Relaxed crystal structures

MgAu14In (Amm2), relaxed in r2SCAN:
{"group": "Amm2", "cell": {"a": 9.319, "b": 6.4, "c": 9.556}, "sites": [["Mg", "2a", 0, 0, 0], ["Au", "2b", 0.5, 0, -0.007], ["Au", "2b", 0.5, 0, 0.4956], ["Au", "4c", 0.2446, 0, 0.185], ["Au", "4c", 0.2535, 0, 0.6822], ["Au", "4d", 0, 0.2426, 0.7482], ["Au", "4e", 0.5, 0.2439, 0.2442], ["Au", "8f", 0.2466, 0.2427, 0.9346], ["In", "2a", 0, 0, 0.4924]]}

Au2InAl (P21/m), relaxed in r2SCAN:
{"group": "P2_1/m", "cell": {"a": 5.54, "b": 4.115, "c": 6.999, "beta": 107.72}, "sites": [["Au", "2e", 0.1838, 0.25, 0.2623], ["Au", "2e", 0.1975, 0.25, 0.8322], ["In", "2e", 0.7158, 0.25, 0.4315], ["Al", "2e", 0.682, 0.25, 0.922]]}

Au2InGa (P21/m), relaxed in r2SCAN:
{"group": "P2_1/m", "cell": {"a": 5.838, "b": 4.042, "c": 7.245, "beta": 114.11}, "sites": [["Au", "2e", 0.186, 0.25, 0.2431], ["Au", "2e", 0.1919, 0.25, 0.7982], ["In", "2e", 0.7127, 0.25, 0.4404], ["Ga", "2e", 0.6796, 0.25, 0.9294]]}

CeAu2In (Fm-3m), relaxed in PBEsol:
{"group": "Fm-3m", "cell": {"a": 6.996}, "sites": [["Ce", "4a", 0, 0, 0], ["Au", "8c", 0.25, 0.25, 0.25], ["In", "4b", 0.5, 0.5, 0.5]]}

PrAu2In (Fm-3m), relaxed in r2SCAN:
{"group": "Fm-3m", "cell": {"a": 7.129}, "sites": [["Pr", "4a", 0, 0, 0], ["Au", "8c", 0.25, 0.25, 0.25], ["In", "4b", 0.5, 0.5, 0.5]]}

PrAu2In (Fm-3m), relaxed in PBEsol:
{"group": "Fm-3m", "cell": {"a": 7.052}, "sites": [["Pr", "4a", 0, 0, 0], ["Au", "8c", 0.25, 0.25, 0.25], ["In", "4b", 0.5, 0.5, 0.5]]}
